Relaxed structures from a DFT study of Tl on B's site at the coherent twin boundary on (111) in BN (F-43m)

They can include metastable forms and reference structures, such as a clean host or a free molecule. Learned potentials proposed many of the starting structures, and made any amorphous part.

A guest at one site (B191N192Tl), relaxed in r2SCAN:
384
Lattice="7.6573 -4.4209 0 0 8.8419 0 0 0 33.382" pbc="T T T"
N 6.38 -2.21 1.518
N 0.003 0.001 1.513
N 2.552 0 1.518
N 5.102 0.001 1.513
N 7.656 0 1.518
N 1.277 2.21 1.518
N 3.828 2.21 1.518
N 6.382 2.211 1.518
N 2.552 4.418 1.513
N 5.106 4.421 1.518
N 1.276 6.63 1.518
N 3.829 6.63 1.518
B 5.105 -2.948 2.038
B 1.277 -0.737 2.036
B 3.828 -0.737 2.036
B 6.375 -0.734 2.032
B 0.001 1.474 2.036
B 2.552 1.473 2.04
B 5.104 1.474 2.036
B 1.276 3.683 2.036
B 3.829 3.683 2.036
B 6.387 3.687 2.032
B 0 5.894 2.038
B 2.552 5.888 2.032
N 5.105 -2.948 3.601
N 1.278 -0.739 3.595
N 3.827 -0.739 3.595
N 6.369 -0.73 3.587
N 0 1.476 3.595
N 2.552 1.473 3.604
N 5.105 1.476 3.595
N 1.274 3.683 3.595
N 3.831 3.683 3.595
N 6.393 3.691 3.587
N 0 5.894 3.601
N 2.552 5.88 3.587
B 6.386 -3.679 4.117
B 5.098 -1.472 4.117
B 7.638 -1.463 4.098
B 1.276 0.736 4.122
B 3.829 0.736 4.122
B 6.376 0.741 4.117
B 2.552 2.947 4.122
B 5.125 2.958 4.098
B 1.275 5.15 4.117
B 3.83 5.15 4.117
B 2.552 7.345 4.098
B 0.007 7.37 4.117
N 7.615 -1.45 5.633
N 5.147 2.971 5.633
N 2.552 7.319 5.633
N 6.388 -3.673 5.684
N 5.092 -1.473 5.684
N 1.273 0.735 5.691
N 3.832 0.735 5.691
N 6.374 0.748 5.684
N 2.552 2.951 5.691
N 1.27 5.146 5.684
N 3.835 5.146 5.684
N 0.013 7.369 5.684
B 6.358 -2.198 6.2
B 2.552 -0.079 6.165
B 0.006 0.003 6.212
B 5.099 0.003 6.212
B 7.635 0.013 6.2
B 1.208 2.249 6.165
B 3.897 2.249 6.165
B 6.404 2.223 6.2
B 2.552 4.414 6.212
B 5.127 4.434 6.2
B 1.276 6.605 6.2
B 3.829 6.605 6.2
N 2.552 -0.355 7.654
N 0.969 2.388 7.654
N 4.136 2.388 7.654
N 6.316 -2.191 7.785
N 0.016 0.009 7.781
N 5.089 0.009 7.781
N 7.607 0.046 7.785
N 6.446 2.23 7.785
N 2.552 4.403 7.781
N 5.155 4.467 7.785
N 1.261 6.565 7.785
N 3.844 6.565 7.785
B 5.105 -2.948 8.314
B 7.575 -2.904 8.293
B 3.832 -0.83 8.293
B 6.353 -0.721 8.315
B 5.188 1.517 8.293
B 1.197 3.734 8.293
B 3.908 3.734 8.293
B 6.409 3.7 8.315
B 0 5.894 8.314
B 2.552 5.862 8.315
B 1.273 8.011 8.293
Tl 2.553 1.473 8.361
N 5.105 -2.948 9.909
N 1.285 -0.742 9.908
N 3.82 -0.742 9.908
N 6.373 -0.733 9.903
N 0 1.483 9.908
N 5.105 1.483 9.908
N 1.268 3.679 9.908
N 3.837 3.679 9.908
N 6.389 3.688 9.903
N 0 5.894 9.909
N 2.552 5.885 9.903
N 2.552 1.473 10.311
B 6.376 -2.206 10.437
B 0.005 0.002 10.427
B 5.1 0.002 10.427
B 7.65 0.001 10.437
B 6.386 2.215 10.437
B 2.552 4.415 10.427
B 5.112 4.422 10.437
B 1.278 6.624 10.437
B 3.827 6.624 10.437
B 2.552 -0.028 10.541
B 1.252 2.224 10.541
B 3.852 2.224 10.541
N 6.376 -2.206 12.007
N 0.004 0.002 12.003
N 5.101 0.002 12.003
N 7.65 0.002 12.007
N 6.386 2.215 12.007
N 2.552 4.416 12.003
N 5.112 4.423 12.007
N 1.278 6.624 12.007
N 3.827 6.624 12.007
N 2.552 -0.04 12.076
N 1.242 2.23 12.076
N 3.863 2.23 12.076
B 6.383 -3.681 12.526
B 5.101 -1.475 12.526
B 6.379 0.74 12.526
B 1.274 5.154 12.526
B 3.831 5.154 12.526
B 0.004 7.367 12.526
B 7.639 -1.464 12.558
B 1.268 0.732 12.561
B 3.837 0.732 12.561
B 2.552 2.957 12.561
B 5.123 2.957 12.558
B 2.552 7.347 12.558
N 6.383 -3.682 14.093
N 5.102 -1.473 14.093
N 7.645 -1.467 14.111
N 1.272 0.734 14.11
N 3.832 0.734 14.11
N 6.379 0.739 14.093
N 2.552 2.951 14.11
N 5.117 2.954 14.111
N 1.275 5.155 14.093
N 3.83 5.155 14.093
N 0.003 7.368 14.093
N 2.552 7.354 14.111
B 5.105 -2.948 14.612
B 7.653 -2.945 14.623
B 3.829 -0.742 14.623
B 6.375 -0.734 14.621
B 2.552 1.473 14.625
B 5.109 1.476 14.623
B 1.272 3.686 14.623
B 3.833 3.686 14.623
B 6.387 3.687 14.621
B 0 5.894 14.612
B 2.552 5.888 14.621
B 1.276 8.1 14.623
N 5.105 -2.948 16.175
N 7.656 -2.947 16.181
N 3.829 -0.739 16.181
N 6.377 -0.735 16.18
N 2.552 1.473 16.181
N 5.107 1.474 16.181
N 1.275 3.685 16.181
N 3.83 3.685 16.181
N 6.385 3.686 16.18
N 0 5.894 16.175
N 2.552 5.89 16.18
N 1.276 8.103 16.181
B 6.379 -2.21 16.698
B 0.001 0 16.7
B 2.552 -0.002 16.699
B 5.104 0 16.7
B 7.656 0.001 16.698
B 1.275 2.211 16.699
B 3.83 2.211 16.699
B 6.383 2.211 16.698
B 2.552 4.42 16.7
B 5.107 4.422 16.698
B 1.276 6.629 16.698
B 3.829 6.629 16.698
N 6.38 -2.21 18.257
N 0.001 0 18.258
N 2.552 -0.001 18.258
N 5.104 0 18.258
N 1.276 2.21 18.258
N 3.829 2.21 18.258
N 6.382 2.211 18.257
N -0.001 4.421 18.257
N 2.552 4.42 18.258
N 5.106 4.421 18.257
N 1.276 6.63 18.257
N 3.829 6.63 18.257
B 6.381 -3.684 18.776
B 5.104 -1.474 18.776
B 1.276 0.737 18.777
B 3.829 0.737 18.777
B 6.381 0.737 18.776
B -0.001 2.947 18.776
B 2.552 2.947 18.777
B 5.105 2.947 18.776
B 1.276 5.157 18.776
B 3.829 5.157 18.776
B 0 7.368 18.776
B 2.552 7.367 18.776
N 6.381 -3.684 20.335
N 2.552 -1.474 20.335
N 5.105 -1.474 20.335
N 1.276 0.737 20.336
N 3.829 0.737 20.336
N 6.381 0.737 20.335
N 0 2.947 20.335
N 2.552 2.947 20.336
N 5.105 2.947 20.335
N 1.276 5.157 20.335
N 3.829 5.157 20.335
N 0 7.368 20.335
B 5.105 -2.948 20.854
B 1.276 -0.737 20.854
B 3.829 -0.737 20.854
B 6.381 -0.737 20.854
B 0 1.473 20.854
B 2.552 1.473 20.855
B 5.105 1.473 20.854
B 1.276 3.684 20.854
B 3.829 3.684 20.854
B 6.381 3.684 20.854
B 0 5.894 20.854
B 2.552 5.894 20.854
N 5.105 -2.948 22.413
N 1.276 -0.737 22.413
N 3.829 -0.737 22.413
N 6.381 -0.737 22.413
N 0 1.473 22.413
N 2.552 1.473 22.414
N 5.105 1.473 22.413
N 1.276 3.684 22.413
N 3.829 3.684 22.413
N 6.381 3.684 22.413
N 0 5.894 22.413
N 2.552 5.894 22.413
B 3.829 -2.211 22.932
B 6.381 -2.211 22.932
B 0 0 22.932
B 2.552 0 22.932
B 5.105 0 22.932
B 1.276 2.21 22.932
B 3.829 2.21 22.932
B 6.381 2.21 22.932
B 0 4.421 22.932
B 2.552 4.421 22.932
B 5.105 4.421 22.932
B 1.276 6.631 22.932
N 3.829 -2.211 24.491
N 6.381 -2.211 24.491
N 0 0 24.491
N 2.552 0 24.491
N 5.105 0 24.491
N 1.276 2.21 24.491
N 3.829 2.21 24.491
N 6.381 2.21 24.491
N 0 4.421 24.491
N 2.552 4.421 24.491
N 5.105 4.421 24.491
N 1.276 6.631 24.491
B 6.381 -3.684 25.014
B 2.552 -1.474 25.014
B 5.105 -1.474 25.014
B 1.276 0.737 25.014
B 3.829 0.737 25.014
B 6.381 0.737 25.014
B 0 2.947 25.014
B 2.552 2.947 25.014
B 5.105 2.947 25.014
B 1.276 5.157 25.014
B 3.829 5.157 25.014
B 0 7.368 25.014
N 6.381 -3.684 26.585
N 2.552 -1.474 26.585
N 5.105 -1.474 26.585
N 1.276 0.737 26.585
N 3.829 0.737 26.585
N 6.381 0.737 26.585
N 0 2.947 26.585
N 2.552 2.947 26.585
N 5.105 2.947 26.585
N 1.276 5.157 26.585
N 3.829 5.157 26.585
N 0 7.368 26.585
B 3.829 -2.211 27.107
B 6.381 -2.211 27.107
B 0 0 27.107
B 2.552 0 27.107
B 5.105 0 27.107
B 1.276 2.21 27.107
B 3.829 2.21 27.107
B 6.381 2.21 27.107
B 0 4.421 27.107
B 2.552 4.421 27.107
B 5.105 4.421 27.107
B 1.276 6.631 27.107
N 3.829 -2.211 28.665
N 6.381 -2.211 28.665
N 0 0 28.665
N 2.552 0 28.665
N 5.105 0 28.665
N 1.276 2.21 28.665
N 3.829 2.21 28.665
N 6.381 2.21 28.665
N 0 4.421 28.665
N 2.552 4.421 28.665
N 5.105 4.421 28.665
N 1.276 6.631 28.665
B 5.105 -2.948 29.184
B 1.276 -0.737 29.184
B 3.829 -0.737 29.184
B 6.381 -0.737 29.184
B 0 1.473 29.184
B 2.552 1.473 29.184
B 5.105 1.473 29.184
B 1.276 3.684 29.184
B 3.829 3.684 29.184
B 6.381 3.684 29.184
B 0 5.894 29.184
B 2.552 5.894 29.184
N 5.105 -2.948 30.743
N 1.276 -0.737 30.743
N 3.829 -0.737 30.743
N 6.381 -0.737 30.743
N 0 1.473 30.743
N 2.552 1.473 30.742
N 5.105 1.473 30.743
N 1.276 3.684 30.743
N 3.829 3.684 30.743
N 6.381 3.684 30.743
N 0 5.894 30.743
N 2.552 5.894 30.743
B 6.381 -3.684 31.262
B 2.552 -1.474 31.262
B 5.105 -1.474 31.262
B 1.277 0.737 31.262
B 3.828 0.737 31.262
B 6.381 0.737 31.262
B 0 2.947 31.262
B 2.552 2.947 31.262
B 5.105 2.947 31.262
B 1.276 5.157 31.262
B 3.829 5.157 31.262
B 0 7.368 31.262
N 6.381 -3.684 32.821
N 2.552 -1.474 32.822
N 5.105 -1.474 32.821
N 1.277 0.737 32.82
N 3.828 0.737 32.82
N 6.381 0.737 32.821
N 0 2.947 32.822
N 2.552 2.946 32.82
N 5.105 2.947 32.822
N 1.276 5.157 32.821
N 3.829 5.157 32.821
N 0 7.368 32.821
B 3.829 -2.211 33.34
B 6.381 -2.211 33.34
B 0.001 0 33.338
B 2.552 0 33.34
B 5.104 0 33.338
B 1.277 2.21 33.34
B 3.828 2.21 33.34
B 6.381 2.21 33.34
B 0 4.421 33.34
B 2.552 4.419 33.338
B 5.105 4.421 33.34
B 1.276 6.631 33.34

A guest at one site (B191N192Tl), relaxed in r2SCAN:
384
Lattice="7.6573 -4.4209 0 0 8.8419 0 0 0 33.382" pbc="T T T"
N 3.829 -2.211 1.523
N 6.381 -2.211 1.523
N 0 0 1.524
N 2.552 0 1.523
N 5.105 0 1.522
N 1.276 2.21 1.523
N 3.828 2.21 1.523
N 6.381 2.211 1.523
N 0 4.421 1.523
N 2.552 4.421 1.522
N 5.105 4.421 1.523
N 1.276 6.632 1.523
B 5.105 -2.948 2.042
B 1.276 -0.737 2.043
B 3.828 -0.737 2.041
B 6.381 -0.737 2.041
B 0 1.473 2.043
B 2.552 1.473 2.042
B 5.105 1.474 2.041
B 1.276 3.684 2.041
B 3.829 3.684 2.041
B 6.381 3.684 2.043
B 0 5.895 2.042
B 2.552 5.895 2.041
N 5.105 -2.947 3.602
N 1.276 -0.737 3.604
N 3.828 -0.736 3.599
N 6.381 -0.738 3.599
N 0 1.473 3.604
N 2.552 1.474 3.602
N 5.106 1.474 3.599
N 1.277 3.683 3.599
N 3.829 3.685 3.599
N 6.381 3.684 3.604
N 0 5.894 3.602
N 2.551 5.895 3.599
B 6.382 -3.685 4.124
B 2.553 -1.474 4.12
B 5.102 -1.473 4.117
B 1.275 0.736 4.124
B 3.83 0.738 4.117
B 6.382 0.734 4.117
B 0 2.948 4.12
B 2.555 2.948 4.117
B 5.105 2.947 4.12
B 1.276 5.155 4.117
B 3.827 5.159 4.117
B 0 7.369 4.124
N 6.379 -3.683 5.686
N 2.554 -1.475 5.678
N 5.1 -1.471 5.675
N 1.278 0.738 5.686
N 3.833 0.74 5.675
N 6.381 0.731 5.675
N 0 2.949 5.678
N 2.557 2.95 5.675
N 5.103 2.946 5.678
N 1.276 5.152 5.675
N 3.824 5.161 5.675
N 0 7.366 5.686
B 3.827 -2.21 6.2
B 6.373 -2.204 6.193
B 0 0 6.218
B 2.563 0.004 6.193
B 5.105 0 6.196
B 1.285 2.217 6.193
B 3.83 2.211 6.2
B 6.379 2.2 6.193
B 0 4.419 6.2
B 2.552 4.421 6.196
B 5.095 4.425 6.193
B 1.278 6.62 6.193
N 6.365 -2.19 7.741
N 2.579 0.003 7.741
N 1.292 2.231 7.741
N 6.371 2.186 7.741
N 5.079 4.424 7.741
N 1.286 6.607 7.741
N 3.831 -2.212 7.77
N 0 0 7.795
N 5.105 0 7.76
N 3.826 2.209 7.77
N 0 4.424 7.77
N 2.552 4.421 7.76
B 5.106 -2.948 8.286
B 1.352 -0.781 8.253
B 3.85 -0.741 8.294
B 6.374 -0.717 8.294
B 2.551 1.473 8.286
B 5.091 1.457 8.294
B 0 1.561 8.253
B 6.305 3.64 8.253
B 1.284 3.704 8.294
B 3.807 3.68 8.294
B 0 5.896 8.286
B 2.566 5.878 8.294
N 1.595 -0.921 9.745
N 0 1.842 9.745
N 6.062 3.5 9.745
N 5.121 -2.957 9.872
N 3.897 -0.751 9.889
N 6.36 -0.671 9.889
N 5.058 1.422 9.889
N 2.536 1.464 9.872
N 3.761 3.67 9.889
N 1.298 3.75 9.889
N 2.599 5.843 9.889
N 0 5.913 9.872
B 3.854 -2.225 10.412
B 6.371 -2.121 10.39
B 2.635 -0.036 10.39
B 5.105 0 10.421
B 3.803 2.196 10.412
B 6.308 2.157 10.39
B 1.286 2.3 10.39
B 2.552 4.421 10.421
B 5.022 4.385 10.39
B 0 4.45 10.412
B 1.349 6.578 10.39
Tl 0 0 10.455
N 3.837 -2.216 11.989
N 6.388 -2.207 11.994
N 2.552 -0.008 11.994
N 5.105 0 12
N 1.269 2.214 11.994
N 3.82 2.205 11.989
N 6.374 2.214 11.994
N 0 4.431 11.989
N 2.552 4.421 12
N 5.105 4.413 11.994
N 1.283 6.635 11.994
N 0 0 12.403
B 2.558 -1.477 12.518
B 5.106 -1.473 12.521
B 3.829 0.735 12.521
B 6.38 0.738 12.521
B 2.551 2.948 12.521
B 5.099 2.944 12.518
B 0 2.954 12.518
B 1.278 5.158 12.521
B 3.829 5.156 12.521
B 6.359 -3.672 12.622
B 1.298 0.749 12.622
B 0 7.343 12.622
N 2.553 -1.474 14.091
N 5.101 -1.472 14.093
N 3.832 0.739 14.093
N 6.382 0.733 14.093
N 0 2.948 14.091
N 2.556 2.949 14.093
N 5.104 2.947 14.091
N 1.276 5.154 14.093
N 3.825 5.16 14.093
N 6.346 -3.664 14.159
N 1.312 0.757 14.159
N 0 7.327 14.159
B 5.087 -2.937 14.644
B 1.286 -0.743 14.644
B 3.829 -0.734 14.612
B 6.379 -0.738 14.612
B 0 1.485 14.644
B 2.57 1.484 14.644
B 5.107 1.472 14.612
B 1.279 3.683 14.612
B 3.828 3.687 14.612
B 6.371 3.678 14.644
B 0 5.874 14.644
B 2.55 5.893 14.612
N 5.093 -2.941 16.197
N 1.28 -0.739 16.194
N 3.828 -0.735 16.179
N 6.38 -0.739 16.179
N 0 1.478 16.194
N 2.564 1.48 16.197
N 5.107 1.473 16.179
N 1.277 3.682 16.179
N 3.83 3.686 16.179
N 6.377 3.682 16.194
N 0 5.881 16.197
N 2.55 5.894 16.179
B 3.823 -2.207 16.707
B 6.377 -2.208 16.708
B 0 0 16.709
B 2.557 0.002 16.708
B 5.105 0 16.699
B 1.28 2.213 16.708
B 3.834 2.213 16.707
B 6.381 2.205 16.708
B 0 4.415 16.707
B 2.552 4.421 16.699
B 5.1 4.423 16.708
B 1.277 6.626 16.708
N 3.825 -2.208 18.266
N 6.38 -2.209 18.266
N 0 0 18.266
N 2.554 0.001 18.266
N 5.105 0 18.261
N 1.278 2.211 18.266
N 3.832 2.213 18.266
N 6.381 2.209 18.266
N 0 4.417 18.266
N 2.552 4.421 18.261
N 5.103 4.422 18.266
N 1.276 6.63 18.266
B 6.38 -3.684 18.784
B 2.552 -1.473 18.785
B 5.103 -1.473 18.783
B 1.277 0.737 18.784
B 3.83 0.738 18.783
B 6.381 0.735 18.783
B 0 2.947 18.785
B 2.554 2.948 18.783
B 5.105 2.948 18.785
B 1.276 5.156 18.783
B 3.827 5.159 18.783
B 0 7.367 18.784
N 6.381 -3.684 20.343
N 2.552 -1.473 20.344
N 5.104 -1.473 20.342
N 1.276 0.737 20.343
N 3.829 0.737 20.342
N 6.381 0.736 20.342
N 0 2.947 20.344
N 2.553 2.948 20.342
N 5.105 2.948 20.344
N 1.276 5.157 20.342
N 3.828 5.158 20.342
N 0 7.368 20.343
B 5.104 -2.947 20.861
B 1.276 -0.737 20.862
B 3.828 -0.737 20.862
B 6.381 -0.737 20.862
B 0 1.473 20.862
B 2.553 1.474 20.861
B 5.105 1.474 20.862
B 1.276 3.684 20.862
B 3.829 3.684 20.862
B 6.381 3.684 20.862
B 0 5.894 20.861
B 2.552 5.894 20.862
N 5.105 -2.947 22.42
N 1.276 -0.737 22.421
N 3.829 -0.737 22.42
N 6.381 -0.737 22.42
N 0 1.473 22.421
N 2.553 1.474 22.42
N 5.105 1.474 22.42
N 1.276 3.684 22.42
N 3.829 3.684 22.42
N 6.381 3.684 22.421
N 0 5.894 22.42
N 2.552 5.894 22.42
B 3.828 -2.21 22.939
B 6.381 -2.211 22.939
B 0 0 22.939
B 2.552 0 22.939
B 5.105 0 22.939
B 1.276 2.21 22.939
B 3.829 2.21 22.939
B 6.381 2.21 22.939
B 0 4.421 22.939
B 2.552 4.421 22.939
B 5.105 4.421 22.939
B 1.276 6.631 22.939
N 3.829 -2.211 24.497
N 6.381 -2.211 24.497
N 0 0 24.498
N 2.552 0 24.497
N 5.105 0 24.498
N 1.276 2.21 24.497
N 3.829 2.21 24.497
N 6.381 2.21 24.497
N 0 4.421 24.497
N 2.552 4.421 24.498
N 5.105 4.421 24.497
N 1.276 6.631 24.497
B 6.381 -3.684 25.021
B 2.552 -1.474 25.021
B 5.105 -1.474 25.021
B 1.276 0.737 25.021
B 3.829 0.737 25.021
B 6.381 0.737 25.021
B 0 2.947 25.021
B 2.552 2.947 25.021
B 5.105 2.947 25.021
B 1.276 5.158 25.021
B 3.829 5.158 25.021
B 0 7.368 25.021
N 6.381 -3.684 26.592
N 2.552 -1.474 26.592
N 5.105 -1.474 26.592
N 1.276 0.737 26.592
N 3.829 0.737 26.592
N 6.381 0.737 26.592
N 0 2.947 26.592
N 2.552 2.947 26.592
N 5.105 2.947 26.592
N 1.276 5.158 26.592
N 3.829 5.158 26.592
N 0 7.368 26.592
B 3.829 -2.211 27.114
B 6.381 -2.211 27.114
B 0 0 27.114
B 2.552 0 27.114
B 5.105 0 27.114
B 1.276 2.21 27.114
B 3.829 2.21 27.114
B 6.381 2.21 27.114
B 0 4.421 27.114
B 2.552 4.421 27.114
B 5.105 4.421 27.114
B 1.276 6.631 27.114
N 3.829 -2.211 28.672
N 6.381 -2.211 28.672
N 0 0 28.672
N 2.552 0 28.672
N 5.105 0 28.672
N 1.276 2.21 28.672
N 3.829 2.21 28.672
N 6.381 2.21 28.672
N 0 4.421 28.672
N 2.552 4.421 28.672
N 5.105 4.421 28.672
N 1.276 6.631 28.672
B 5.105 -2.947 29.191
B 1.276 -0.737 29.191
B 3.829 -0.737 29.191
B 6.381 -0.737 29.191
B 0 1.474 29.191
B 2.552 1.474 29.191
B 5.105 1.474 29.191
B 1.276 3.684 29.191
B 3.829 3.684 29.191
B 6.381 3.684 29.191
B 0 5.895 29.191
B 2.552 5.895 29.191
N 5.105 -2.947 30.75
N 1.276 -0.737 30.75
N 3.829 -0.737 30.75
N 6.381 -0.737 30.75
N 0 1.474 30.75
N 2.552 1.474 30.75
N 5.105 1.474 30.75
N 1.276 3.684 30.75
N 3.829 3.684 30.75
N 6.381 3.684 30.75
N 0 5.895 30.75
N 2.552 5.895 30.75
B 6.381 -3.684 31.268
B 2.552 -1.474 31.269
B 5.105 -1.474 31.268
B 1.276 0.737 31.268
B 3.829 0.737 31.268
B 6.381 0.737 31.268
B 0 2.947 31.269
B 2.552 2.947 31.268
B 5.105 2.947 31.269
B 1.276 5.158 31.268
B 3.829 5.158 31.268
B 0 7.368 31.268
N 6.381 -3.684 32.827
N 2.552 -1.474 32.827
N 5.105 -1.474 32.827
N 1.276 0.737 32.827
N 3.828 0.737 32.827
N 6.381 0.737 32.827
N 0 2.947 32.827
N 2.552 2.947 32.827
N 5.105 2.947 32.827
N 1.276 5.158 32.827
N 3.829 5.158 32.827
N 0 7.368 32.827
B 3.829 -2.211 33.346
B 6.381 -2.211 33.346
B 0 0 33.347
B 2.552 0 33.346
B 5.105 0 33.346
B 1.276 2.21 33.346
B 3.828 2.21 33.346
B 6.381 2.211 33.346
B 0 4.421 33.346
B 2.552 4.421 33.346
B 5.105 4.421 33.346
B 1.276 6.632 33.346
